Relaxed point defects in Al2Te2Se (Cc)

Each is one defect in a periodic cell, named by the atoms that it adds and removes. Nearby atoms may have rearranged, and its site needn't be the most stable one. Unless it was free, the lattice is the bulk crystal's, which may come from another functional.

Mg in place of one Al atom (Al19MgSe10Te20, charge +1), relaxed in r2SCAN+rVV10:
50
Lattice="-8.2758 0 -6.8426 -6.1914 -10.6309 -0.0212 -10.2984 3.5436 6.7791" pbc="T T T"
Al -14.457 -9.826 -4.255
Al -16.306 -6.583 -4.291
Al -10.187 -3.086 -4.286
Al -14.459 -2.725 -4.305
Te -18.574 -7.785 -3.631
Se -14.433 -0.518 -3.558
Te -10.476 -0.544 -3.59
Se -14.402 -7.637 -3.461
Te -10.502 -7.452 -3.496
Te -12.446 -4.236 -3.512
Se -8.219 -4.056 -3.512
Te -6.377 -0.82 -3.449
Mg -10.244 -10.105 -2.882
Al -18.219 -7.626 -1.026
Al -10.287 -0.87 -0.957
Al -10.354 -7.676 -0.883
Al -5.996 -7.542 -0.867
Al -16.514 -4.308 -0.929
Al -4.119 -4.325 -0.868
Al -12.236 -3.982 -0.874
Al -18.477 -0.477 -0.879
Al -6.224 -0.49 -0.844
Al -16.394 2.652 -0.73
Te -12.522 0.433 -0.376
Se -4.138 0.601 -0.268
Se -16.347 -6.517 -0.191
Te -6.172 -10.082 -0.074
Te -12.563 -6.505 -0.057
Te -8.229 -6.349 -0.09
Te -18.731 -3.032 -0.147
Te -6.332 -3.018 -0.097
Te -14.482 -2.819 -0.098
Te -2.116 -2.778 -0.112
Te -8.377 0.774 -0.076
Se -4.089 -6.5 -0.03
Se -10.294 -3.006 -0.036
Se -16.501 0.445 -0.043
Te -20.341 -6.636 0.294
Al -12.505 0.626 2.243
Se -18.846 -7.571 2.307
Al -14.304 -3.139 2.545
Al -18.589 -2.717 2.519
Al -12.343 -6.232 2.57
Al -8.125 0.485 2.563
Te -14.619 -0.578 3.249
Te -16.573 -4.293 3.278
Te -8.373 -4.044 3.276
Te -10.415 -0.621 3.292
Te -14.453 -7.63 3.441
Se -12.372 -4.088 3.467

Mg in place of one Al atom (Al19MgSe10Te20, atomic moments summing to 0.6 μB), relaxed in r2SCAN+rVV10:
50
Lattice="-8.2758 0 -6.8426 -6.1914 -10.6309 -0.0212 -10.2984 3.5436 6.7791" pbc="T T T"
Al -14.439 -9.849 -4.316
Al -10.177 -3.072 -4.293
Al -14.449 -2.733 -4.319
Al -16.354 -6.639 -4.245
Se -14.403 -0.527 -3.569
Te -10.471 -0.529 -3.594
Te -18.616 -7.793 -3.52
Se -14.409 -7.67 -3.483
Te -10.479 -7.5 -3.516
Te -12.429 -4.243 -3.524
Te -16.616 -4.083 -3.55
Se -8.212 -4.05 -3.517
Te -6.326 -0.818 -3.519
Mg -10.075 -10.205 -3.04
Al -10.344 -0.806 -0.952
Al -10.369 -7.718 -0.914
Al -16.536 -4.317 -0.902
Al -4.135 -4.334 -0.875
Al -12.252 -3.973 -0.88
Al -18.438 -0.476 -0.913
Al -6.215 -0.484 -0.921
Al -16.444 2.746 -0.864
Al -18.431 -7.553 -0.839
Al -6.048 -7.534 -0.846
Se -4.137 0.572 -0.337
Se -16.436 -6.524 -0.172
Te -12.541 0.485 -0.223
Te -6.29 -10.081 -0.135
Te -12.56 -6.502 -0.082
Te -8.287 -6.355 -0.051
Te -18.736 -3.014 -0.141
Se -10.319 -2.962 -0.062
Te -6.335 -3.008 -0.118
Te -14.503 -2.807 -0.109
Te -2.108 -2.809 -0.118
Se -16.514 0.542 -0.09
Te -8.366 0.76 -0.097
Se -4.129 -6.5 -0.018
Te -20.618 -6.489 0.12
Al -12.349 0.696 2.426
Al -14.297 -3.099 2.539
Al -18.597 -2.712 2.52
Al -8.118 0.445 2.549
Al -12.366 -6.28 2.562
Se -12.111 2.97 2.826
Te -14.524 -7.646 3.312
Te -16.557 -4.239 3.286
Te -10.33 -0.798 3.282
Te -14.548 -0.545 3.255
Se -12.392 -4.117 3.43

Mg in place of one Al atom (Al39MgSe20Te40, charge -1), relaxed in r2SCAN+rVV10:
100
Lattice="4.1688 0 13.6428 -12.3828 7.0873 -0.0424 -4.107 -14.1745 6.8002" pbc="T T T"
Al -8.083 0.408 2.547
Al -1.931 -3.121 2.604
Te -4.174 -4.346 3.319
Te -10.345 -0.746 3.296
Te -2.25 -0.628 3.334
Te -4.116 2.806 3.312
Te -8.336 2.946 3.276
Te -10.257 6.265 3.329
Se -6.175 -0.623 3.39
Se -12.376 2.937 3.366
Al -2.043 -7.885 5.939
Al -10.158 -7.515 5.948
Al -8.238 -4.325 5.915
Al -2.059 -0.829 5.923
Al -10.152 -0.43 5.935
Al -8.236 2.748 5.921
Al -3.951 3.115 5.947
Al -10.111 6.641 5.911
Al -3.957 -11.095 5.95
Al -3.961 -3.992 5.95
Te -4.242 -13.609 6.616
Te -10.397 -10.065 6.677
Te -6.198 -9.899 6.716
Te -4.213 -6.527 6.705
Te -12.402 -6.366 6.722
Se -14.414 -2.963 6.729
Te -10.414 -2.97 6.675
Te -6.207 -2.814 6.711
Te -4.207 0.578 6.706
Te -12.405 0.733 6.688
Te -0.015 0.687 6.715
Te -10.403 4.107 6.687
Te -6.212 4.265 6.715
Se -8.222 -6.492 6.76
Se -2.064 -2.975 6.835
Se -8.224 0.577 6.765
Al -10.257 -9.87 9.33
Al -10.297 -2.764 9.324
Al -12.212 0.435 9.334
Al -4.081 0.781 9.342
Al -10.272 4.32 9.323
Mg -4.074 -13.325 9.384
Al -5.971 -10.148 9.382
Al -12.179 -6.714 9.373
Al -4.088 -6.313 9.353
Al -5.998 -3.116 9.355
Al 0.193 0.413 9.352
Al -5.995 3.971 9.358
Te -2.064 -7.844 10.128
Se -10.207 -7.694 10.148
Te -6.295 -7.597 10.091
Te -8.26 -4.261 10.115
Te -12.449 -4.148 10.078
Te -0.067 -4.117 10.124
Te -2.062 -0.739 10.138
Te -6.26 -0.576 10.094
Te -8.248 2.811 10.124
Se -4.082 -4.139 10.198
Se -10.294 -0.594 10.167
Se 2.093 -0.609 10.23
Se -4.095 2.934 10.226
Se -4.087 -11.033 10.28
Al -6.153 -7.858 12.723
Al -12.341 -4.334 12.722
Al -6.149 -0.779 12.74
Al -1.875 -7.527 12.766
Al 0.051 -4.33 12.768
Al -8.069 -3.963 12.756
Al -1.866 -0.423 12.776
Al -8.066 3.133 12.766
Te -2.139 -10.063 13.51
Te -8.325 -6.501 13.491
Te -4.119 -6.354 13.534
Te -2.124 -2.968 13.521
Te -10.32 -2.798 13.508
Te -8.319 0.584 13.498
Te -4.122 0.726 13.547
Se -6.182 -9.998 13.635
Se -12.337 -6.482 13.614
Se 0.041 -6.501 13.612
Se -6.146 -2.945 13.592
Te 2.062 -2.818 13.587
Se 0.04 0.598 13.634
Se -6.142 4.157 13.571
Al -8.193 -6.318 16.136
Al -10.113 -3.121 16.148
Al -8.196 0.781 16.145
Al -1.998 -9.859 16.152
Al -3.926 -6.667 16.179
Al -1.996 -2.784 16.171
Te 0.024 -11.366 16.937
Te -4.168 -11.224 16.914
Te -6.172 -7.83 16.947
Te -10.364 -7.665 16.878
Te -4.19 -4.123 16.911
Te -10.366 -0.581 16.892
Se -2.014 -7.696 17.017
Se -8.2 -4.152 16.994
Al -10.293 -7.834 19.536
Al -4.046 -11.414 19.566
